Relaxed structures: Fm-3m Pt(111) on Pm-3n V3Ge(100)

10 cells of Pt(111) on 3 of V3Ge(100), with [1-21] along [010]; the film is strained by +2.0% and −1.9% in the plane and +0.1% along its normal. The learned potential PET-MAD placed the film on the substrate, for up to three pairs of terminations. DFT then relaxed up to 6 Å on each side of the interface, with the rest of the substrate held and the rest of the film rigid, and the same atoms of each slab alone.

The interface (Ge15Pt60V45), relaxed in r2SCAN+rVV10:
120
Lattice="4.7298 0 0 0 14.1894 0 0 0 38.4" pbc="T T F"
Ge 2.359 2.367 7.441
Ge 2.359 7.096 7.441
Ge 2.359 11.826 7.441
V 1.033 -0.001 7.509
V 3.694 -0.001 7.508
V 1.033 4.729 7.509
V 3.694 4.729 7.508
V 1.033 9.459 7.509
V 3.694 9.459 7.508
V 4.727 2.367 8.478
V 4.727 7.096 8.478
V 4.727 11.826 8.478
Ge 4.727 0 9.841
V 2.361 1.178 9.773
V 2.363 3.553 9.773
Ge 4.727 4.73 9.841
V 2.361 5.908 9.773
V 2.363 8.282 9.773
Ge 4.727 9.459 9.841
V 2.361 10.638 9.773
V 2.363 13.012 9.773
V 0 2.365 10.927
V 0 7.095 10.927
V 0 11.825 10.927
V 1.182 0 12.124
V 3.547 0 12.124
Ge 2.365 2.365 12.124
V 1.182 4.73 12.124
V 3.547 4.73 12.124
Ge 2.365 7.095 12.124
V 1.182 9.46 12.124
V 3.547 9.46 12.124
Ge 2.365 11.825 12.124
V 0.002 2.357 13.336
V 0 7.082 13.292
V 0.004 11.847 13.306
V 2.353 5.889 14.438
V 2.352 8.288 14.431
Ge 4.708 9.474 14.435
V 2.363 10.654 14.439
Ge 0.028 0.011 14.534
V 2.39 1.203 14.519
V 2.364 3.514 14.514
Ge 4.722 4.708 14.509
V 2.387 13.018 14.466
V 4.709 7.117 15.68
V 0.05 11.812 15.742
V 0.021 2.362 15.867
Ge 2.354 7.1 16.642
V 1.178 9.454 16.69
Ge 2.415 11.809 16.682
Ge 2.387 2.362 16.806
V 3.553 9.461 16.829
V 1.223 0.011 16.933
V 3.635 0.032 16.924
V 1.149 4.705 16.877
V 3.55 4.724 16.883
V 4.719 6.94 17.993
V 0.162 11.914 18.148
V 0.042 2.361 18.395
Pt 2.35 3.647 19.022
Pt 2.305 6.22 18.951
Pt 1.506 8.759 18.955
Pt 2.572 12.731 18.957
Pt 2.433 1.124 19.08
Pt 4.71 4.8 19.35
Pt 3.607 10.26 19.322
Pt 0.091 14.116 19.399
Pt 4.056 7.817 20.104
Pt 1.175 10.98 20.219
Pt 3.028 2.718 21.54
Pt 0.681 1.4 21.576
Pt 2.987 5.476 21.589
Pt 3.048 14.182 21.651
Pt 0.658 4.024 21.776
Pt 3.079 11.409 21.949
Pt 0.67 12.896 21.877
Pt 0.589 6.679 22.042
Pt 0.261 9.496 22.066
Pt 2.634 8.264 22.182
Pt 2.138 1.202 24.06
Pt 4.503 2.548 24.064
Pt 2.149 3.922 24.084
Pt 4.494 14.028 24.143
Pt 4.459 5.288 24.174
Pt 2.11 6.695 24.25
Pt 2.096 9.802 24.204
Pt 4.512 11.198 24.182
Pt 2.139 12.633 24.174
Pt 4.456 8.188 24.274
Pt 3.696 1.137 26.429
Pt 1.332 2.556 26.429
Pt 3.696 3.975 26.429
Pt 1.332 5.394 26.429
Pt 3.696 6.813 26.429
Pt 1.332 8.232 26.429
Pt 3.696 9.651 26.429
Pt 1.332 11.07 26.429
Pt 3.696 12.489 26.429
Pt 1.332 13.908 26.429
Pt 0.557 1.137 28.677
Pt 2.922 2.556 28.677
Pt 0.557 3.975 28.677
Pt 2.922 5.394 28.677
Pt 0.557 6.813 28.677
Pt 2.922 8.232 28.677
Pt 0.557 9.651 28.677
Pt 2.922 11.07 28.677
Pt 0.557 12.489 28.677
Pt 2.922 13.908 28.677
Pt 2.144 1.14 30.964
Pt 4.509 2.559 30.964
Pt 2.144 3.978 30.964
Pt 4.509 5.397 30.964
Pt 2.144 6.816 30.964
Pt 4.509 8.235 30.964
Pt 2.144 9.654 30.964
Pt 4.509 11.073 30.964
Pt 2.144 12.492 30.964
Pt 4.509 13.911 30.964

The strained slab of Fm-3m Pt(111) alone (Pt60), relaxed in r2SCAN+rVV10:
60
Lattice="4.7298 0 0 0 14.1894 0 0 0 25.6" pbc="T T F"
Pt 3.59 1.204 7.175
Pt 1.225 2.623 7.175
Pt 3.59 4.042 7.175
Pt 1.225 5.461 7.175
Pt 3.59 6.881 7.175
Pt 1.225 8.3 7.175
Pt 3.59 9.72 7.175
Pt 1.225 11.137 7.175
Pt 3.59 12.556 7.175
Pt 1.225 13.975 7.175
Pt 0.478 1.193 9.446
Pt 2.843 2.612 9.446
Pt 0.478 4.032 9.446
Pt 2.843 5.451 9.446
Pt 0.479 6.869 9.446
Pt 2.844 8.288 9.446
Pt 0.478 9.707 9.446
Pt 2.843 11.126 9.447
Pt 0.478 12.545 9.447
Pt 2.843 13.964 9.447
Pt 2.096 1.185 11.686
Pt 4.461 2.604 11.686
Pt 2.096 4.023 11.686
Pt 4.461 5.442 11.686
Pt 2.096 6.861 11.686
Pt 4.461 8.279 11.686
Pt 2.096 9.698 11.686
Pt 4.461 11.117 11.686
Pt 2.096 12.536 11.686
Pt 4.461 13.956 11.686
Pt 3.7 1.181 13.924
Pt 1.335 2.599 13.924
Pt 3.7 4.018 13.924
Pt 1.335 5.437 13.924
Pt 3.7 6.856 13.924
Pt 1.335 8.275 13.924
Pt 3.7 9.694 13.924
Pt 1.335 11.113 13.924
Pt 3.7 12.532 13.924
Pt 1.335 13.951 13.924
Pt 0.561 1.181 16.172
Pt 2.926 2.6 16.172
Pt 0.561 4.019 16.172
Pt 2.926 5.438 16.172
Pt 0.561 6.857 16.172
Pt 2.926 8.275 16.172
Pt 0.561 9.694 16.172
Pt 2.926 11.113 16.172
Pt 0.561 12.532 16.172
Pt 2.926 13.951 16.172
Pt 2.148 1.184 18.459
Pt 4.513 2.603 18.459
Pt 2.148 4.022 18.459
Pt 4.513 5.441 18.459
Pt 2.148 6.859 18.459
Pt 4.513 8.278 18.459
Pt 2.148 9.697 18.459
Pt 4.513 11.116 18.459
Pt 2.148 12.535 18.459
Pt 4.513 13.954 18.459

The interface (Ge15Pt60V45), relaxed in r2SCAN+rVV10:
120
Lattice="4.7298 0 0 0 14.1894 0 0 0 38.4" pbc="T T F"
V 4.724 2.364 7.293
V 4.724 7.093 7.293
V 4.724 11.823 7.293
Ge 4.727 -0.001 8.234
Ge 4.727 4.729 8.234
Ge 4.727 9.459 8.234
V 2.363 3.496 8.439
V 2.363 8.226 8.439
V 2.363 12.956 8.439
V 2.363 1.23 8.452
V 2.363 5.96 8.452
V 2.363 10.689 8.452
V 0.002 2.365 9.417
V 0.002 7.095 9.417
V 0.002 11.825 9.417
V 1.189 0.002 10.696
V 3.545 0.002 10.696
V 1.189 4.732 10.696
V 3.545 4.732 10.696
V 1.189 9.461 10.696
V 3.545 9.462 10.696
Ge 2.367 2.367 10.77
Ge 2.367 7.097 10.77
Ge 2.367 11.827 10.77
V 0.003 2.365 11.895
V 0.003 7.095 11.895
V 0.003 11.825 11.895
Ge 0.025 0.001 13.058
V 2.389 1.185 13.06
V 2.36 3.553 13.062
Ge 4.722 4.736 13.066
V 2.355 5.919 13.08
V 2.355 8.272 13.079
Ge 4.721 9.455 13.066
V 2.359 10.639 13.062
V 2.389 13.006 13.059
V 0.021 2.37 14.252
V 4.7 7.095 14.284
V 0.019 11.821 14.251
V 1.267 0.001 15.387
V 3.603 0.001 15.435
Ge 2.391 2.365 15.362
V 1.168 4.726 15.439
V 3.507 4.742 15.418
Ge 2.325 7.095 15.407
V 3.504 9.448 15.417
V 1.166 9.464 15.44
Ge 2.39 11.825 15.361
V 0.042 2.356 16.726
V 0.04 11.834 16.726
V 4.651 7.095 16.776
V 2.564 1.18 17.628
V 2.272 3.519 17.64
V 2.264 10.67 17.639
V 2.565 13.009 17.627
Ge 0.205 -0.001 17.692
Ge 4.643 4.7 17.7
V 2.283 5.903 17.691
V 2.276 8.287 17.691
Ge 4.636 9.49 17.701
Pt 3.609 2.801 19.645
Pt 3.609 11.37 19.643
Pt 1.179 1.465 19.692
Pt 1.229 7.085 19.73
Pt 1.179 12.703 19.686
Pt 1.26 4.284 19.83
Pt 3.619 5.69 19.817
Pt 3.62 8.476 19.814
Pt 1.263 9.884 19.829
Pt 3.531 14.181 19.784
Pt 0.466 14.177 22.044
Pt 2.818 1.417 22.056
Pt 0.462 2.824 22.068
Pt 2.847 4.236 22.093
Pt 0.476 5.673 22.142
Pt 2.833 7.084 22.104
Pt 0.476 8.496 22.141
Pt 2.848 9.931 22.091
Pt 0.462 11.343 22.067
Pt 2.818 12.749 22.054
Pt 4.43 1.397 24.337
Pt 2.066 11.35 24.35
Pt 4.429 12.769 24.337
Pt 2.064 14.178 24.339
Pt 2.067 2.816 24.351
Pt 4.434 4.225 24.364
Pt 2.075 5.658 24.374
Pt 4.43 7.084 24.379
Pt 2.074 8.509 24.374
Pt 4.433 9.942 24.364
Pt 1.295 1.408 26.603
Pt 3.659 2.827 26.603
Pt 1.295 4.246 26.603
Pt 3.659 5.665 26.603
Pt 1.295 7.084 26.603
Pt 3.659 8.503 26.603
Pt 1.295 9.921 26.603
Pt 3.659 11.34 26.603
Pt 1.295 12.759 26.603
Pt 3.659 14.178 26.603
Pt 2.885 1.408 28.851
Pt 0.52 2.827 28.851
Pt 2.885 4.246 28.851
Pt 0.52 5.665 28.851
Pt 2.885 7.084 28.851
Pt 0.52 8.503 28.851
Pt 2.885 9.922 28.851
Pt 0.52 11.341 28.851
Pt 2.885 12.76 28.851
Pt 0.52 14.179 28.851
Pt 4.472 1.411 31.138
Pt 2.107 2.83 31.138
Pt 4.472 4.249 31.138
Pt 2.107 5.668 31.138
Pt 4.472 7.087 31.138
Pt 2.107 8.506 31.138
Pt 4.472 9.925 31.138
Pt 2.107 11.344 31.138
Pt 4.472 12.763 31.138
Pt 2.107 14.182 31.138
